Relaxed surfaces of S3Mg4Se17Be16 (P-4m2)

Miller indices refer to the conventional cell with roughly a = 3.7 Å, c = 53.3 Å. A slab's termination, or an adsorbate's site, needn't be the most stable one. Unless it was free, the lattice is the bulk crystal's, which may come from another functional.

A (100) slab (48 Be, 12 Mg, 9 S and 51 Se atoms), relaxed in r2SCAN+rVV10 with the first 40 atoms held:
120
Lattice="3.6954 0 0 0 53.3179 0 0 0 23.5585" pbc="T T F"
S 0 0 10.855
Mg 1.848 1.542 10.855
Se 0 6.327 10.855
Be 1.848 7.588 10.855
Se 0 11.406 10.855
Be 1.848 12.677 10.855
Se 0 16.49 10.855
Be 1.848 17.762 10.855
Se 0 21.575 10.855
Be 1.848 22.846 10.855
Se 0 26.659 10.855
Be 1.848 27.93 10.855
Se 0 31.743 10.855
Be 1.848 33.014 10.855
Se 0 36.827 10.855
Be 1.848 38.099 10.855
Se 0 41.912 10.855
Be 1.848 43.183 10.855
Se 0 46.991 10.855
Mg 1.848 48.69 10.855
S 1.848 3.085 12.703
Mg 0 4.628 12.703
Se 1.848 8.864 12.703
Be 0 10.135 12.703
Se 1.848 13.948 12.703
Be 0 15.219 12.703
Se 1.848 19.033 12.703
Be 0 20.304 12.703
Se 1.848 24.117 12.703
Be 0 25.388 12.703
Se 1.848 29.201 12.703
Be 0 30.472 12.703
Se 1.848 34.285 12.703
Be 0 35.556 12.703
Se 1.848 39.37 12.703
Be 0 40.641 12.703
Se 1.848 44.454 12.703
Be 0 45.73 12.703
S 1.848 50.233 12.703
Mg 0 51.776 12.703
Se 0 6.355 6.845
S 0 53.24 6.879
Se 0 46.811 6.978
Se 0 11.343 7.088
Se 0 16.429 7.088
Se 0 21.514 7.088
Se 0 26.598 7.088
Se 0 31.682 7.088
Se 0 36.767 7.088
Se 0 41.856 7.091
Mg 1.848 1.253 7.335
Be 1.848 7.283 7.503
Mg 1.848 48.313 7.463
Be 1.848 12.333 7.619
Be 1.848 17.422 7.617
Be 1.848 22.506 7.617
Be 1.848 27.591 7.617
Be 1.848 32.675 7.618
Be 1.848 37.761 7.618
Be 1.848 42.851 7.626
Mg 0 4.695 8.8
Mg 0 51.82 8.826
S 1.848 3.098 8.888
Be 0 45.769 8.928
S 1.848 50.225 8.916
Se 1.848 8.858 9.012
Be 0 10.142 8.967
Se 1.848 13.968 9.034
Be 0 15.24 8.973
Se 1.848 19.053 9.034
Be 0 20.326 8.973
Se 1.848 24.138 9.034
Be 0 25.41 8.973
Se 1.848 29.222 9.034
Be 0 30.495 8.973
Se 1.848 34.306 9.034
Be 0 35.579 8.973
Se 1.848 39.391 9.035
Be 0 40.666 8.971
Se 1.848 44.48 9.04
Se 0 11.434 14.52
Se 0 16.512 14.524
Se 0 21.596 14.524
Se 0 26.68 14.524
Se 0 31.764 14.524
Se 0 36.848 14.524
Se 0 41.937 14.527
Se 0 47.068 14.517
S 0 0.006 14.644
Be 1.848 7.58 14.625
Be 1.848 12.704 14.585
Be 1.848 17.784 14.585
Be 1.848 22.868 14.586
Be 1.848 27.952 14.585
Be 1.848 33.037 14.585
Be 1.848 38.122 14.584
Be 1.848 43.212 14.586
Mg 1.848 1.598 14.735
Se 0 6.278 14.691
Mg 1.848 48.79 14.738
Be 0 9.817 15.946
Be 0 14.882 15.942
Be 0 19.965 15.941
Be 0 25.049 15.941
Be 0 30.133 15.941
Be 0 35.217 15.941
Be 0 40.304 15.94
Be 0 45.423 15.917
Mg 0 51.518 16.233
Mg 0 4.344 16.324
Se 1.848 8.834 16.484
Se 1.848 13.89 16.472
Se 1.848 18.972 16.471
Se 1.848 24.056 16.471
Se 1.848 29.14 16.471
Se 1.848 34.224 16.471
Se 1.848 39.31 16.47
Se 1.848 44.424 16.456
S 1.848 2.987 16.707
S 1.848 50.184 16.69

A (001) slab (32 Be, 8 Mg, 6 S and 34 Se atoms), relaxed in r2SCAN+rVV10:
80
Lattice="5.2261 0 0 0 5.2261 0 0 0 67.6379" pbc="T T F"
Se 0 0 7.025
Be 0.971 0.971 8.549
Be 4.256 4.256 8.549
Se 2.613 0 9.703
Se 0 2.613 9.703
Be 3.899 1.327 10.994
Be 1.327 3.899 10.994
Se 0 0 12.25
Se 2.613 2.613 12.276
Be 1.301 1.301 13.533
Be 3.925 3.925 13.533
Se 2.613 0 14.804
Se 0 2.613 14.804
Be 3.919 1.307 16.074
Be 1.307 3.919 16.074
Se 0 0 17.344
Se 2.613 2.613 17.345
Be 1.306 1.306 18.615
Be 3.92 3.92 18.615
Se 2.613 0 19.885
Se 0 2.613 19.885
Be 3.919 1.307 21.155
Be 1.307 3.919 21.155
Se 0 0 22.425
Se 2.613 2.613 22.425
Be 1.307 1.307 23.695
Be 3.92 3.92 23.695
Se 2.613 0 24.966
Se 0 2.613 24.966
Be 3.92 1.307 26.241
Be 1.307 3.92 26.241
Se 0 0 27.502
Se 2.613 2.613 27.502
Mg 1.307 1.307 29.198
Mg 3.92 3.92 29.198
S 2.613 0 30.739
S 0 2.613 30.739
Mg 3.92 1.307 32.279
Mg 1.307 3.92 32.279
S 0 0 33.819
S 2.613 2.613 33.819
Mg 1.306 1.306 35.358
Mg 3.92 3.92 35.358
S 2.613 0 36.899
S 0 2.613 36.899
Mg 3.92 1.307 38.44
Mg 1.307 3.92 38.44
Se 0 0 40.136
Se 2.613 2.613 40.136
Be 1.307 1.307 41.397
Be 3.92 3.92 41.397
Se 2.613 0 42.672
Se 0 2.613 42.672
Be 3.92 1.307 43.943
Be 1.307 3.92 43.943
Se 0 0 45.213
Se 2.613 2.613 45.213
Be 1.306 1.306 46.483
Be 3.92 3.92 46.483
Se 2.613 0 47.753
Se 0 2.613 47.753
Be 3.919 1.307 49.023
Be 1.307 3.919 49.023
Se 0 0 50.293
Se 2.613 2.613 50.294
Be 1.306 1.306 51.564
Be 3.92 3.92 51.564
Se 2.613 0 52.834
Se 0 2.613 52.834
Be 3.914 1.312 54.105
Be 1.312 3.914 54.105
Se 0 0 55.362
Se 2.613 2.613 55.388
Be 1.286 1.286 56.644
Be 3.94 3.94 56.644
Se 2.613 0 57.935
Se 0 2.613 57.935
Be 3.584 1.643 59.089
Be 1.643 3.584 59.089
Se 2.613 2.613 60.613

A (101) slab (48 Be, 12 Mg, 9 S and 51 Se atoms), relaxed in r2SCAN+rVV10 with the first 45 atoms held:
120
Lattice="3.6954 0 0 0 53.4458 0 0 0 25.2058" pbc="T T F"
Se 1.848 29.003 10.585
Be 0 30.271 10.673
Se 0 6.057 10.847
Be 1.848 7.314 10.934
Se 1.848 34.075 10.936
Be 0 35.344 11.024
Se 0 11.123 11.198
Be 1.848 12.391 11.286
Se 1.848 39.148 11.288
Be 0 40.416 11.376
Se 0 16.196 11.549
Be 1.848 17.464 11.637
Se 1.848 44.22 11.639
Be 0 45.493 11.728
Se 0 21.268 11.901
Be 1.848 22.536 11.989
S 1.848 49.985 12.039
Mg 0 51.524 12.146
Se 0 26.34 12.252
Be 1.848 27.608 12.34
S 1.848 2.694 12.466
Mg 0 4.234 12.572
Se 0 31.412 12.604
Be 1.848 32.68 12.692
Se 1.848 8.459 12.865
Be 0 9.728 12.953
Se 0 36.484 12.955
Be 1.848 37.752 13.043
Se 1.848 13.532 13.217
Be 0 14.8 13.305
Se 0 41.556 13.307
Be 1.848 42.824 13.395
Se 1.848 18.604 13.568
Be 0 19.872 13.656
Se 0 46.623 13.658
Mg 1.848 48.318 13.776
Se 1.848 23.676 13.92
Be 0 24.944 14.008
S 0 52.935 14.096
Mg 1.848 1.027 14.202
Se 1.848 28.748 14.271
Be 0 30.016 14.359
Se 0 5.801 14.533
Be 1.848 7.059 14.62
Se 1.848 33.82 14.623
Se 0 6.437 6.839
Se 1.848 34.2 7.226
Se 0 11.323 7.437
Se 1.848 39.344 7.532
Be 1.848 7.26 7.558
Se 0 16.396 7.789
Be 0 35.118 7.809
Se 1.848 44.456 7.9
Be 1.848 12.262 8.03
Se 0 21.472 8.141
Be 0 40.286 8.125
S 1.848 50.258 8.077
Be 1.848 17.345 8.383
Se 0 26.52 8.476
Be 0 45.413 8.506
S 1.848 3.027 8.568
Mg 0 4.507 8.58
Mg 0 51.574 8.61
Be 1.848 22.425 8.735
Se 0 31.538 8.93
Be 1.848 32.752 8.966
Be 1.848 27.493 9.056
Se 1.848 8.723 9.204
Be 0 9.976 9.219
Se 0 36.739 9.294
Be 1.848 37.994 9.311
Se 1.848 13.804 9.56
Be 0 15.07 9.58
Se 0 41.833 9.647
Be 1.848 43.103 9.669
Se 1.848 18.879 9.911
Be 0 20.149 9.929
Mg 1.848 48.699 9.886
Se 0 46.963 10.018
Mg 1.848 1.414 10.249
Se 1.848 23.951 10.27
Be 0 25.226 10.266
S 0 53.229 10.358
Be 0 35.146 14.742
Se 0 10.893 14.872
Be 1.848 12.164 15.01
Se 1.848 38.922 14.958
Be 0 40.193 15.101
Se 0 15.967 15.214
Se 1.848 43.991 15.297
Be 1.848 17.229 15.357
Be 0 45.262 15.492
Se 0 21.036 15.567
Be 1.848 22.295 15.702
S 1.848 49.689 15.832
Se 0 26.101 15.924
Mg 0 3.837 16.03
Be 1.848 27.345 16.036
Be 1.848 32.212 15.951
Mg 0 51.247 15.967
Be 0 9.162 16.147
Be 1.848 37.209 16.251
S 1.848 2.387 16.408
Se 0 31.194 16.417
Be 0 14.245 16.514
Se 1.848 8.116 16.604
Be 1.848 42.272 16.598
Se 0 36.165 16.719
Be 0 19.307 16.865
Se 1.848 13.22 16.979
Se 0 41.245 17.068
Mg 1.848 47.661 17.124
Be 0 24.364 17.22
Se 1.848 18.286 17.327
Se 0 46.146 17.531
Be 0 29.371 17.609
Mg 1.848 0.334 17.713
Se 1.848 23.352 17.682
Se 1.848 28.384 18.049
S 0 52.46 18.082
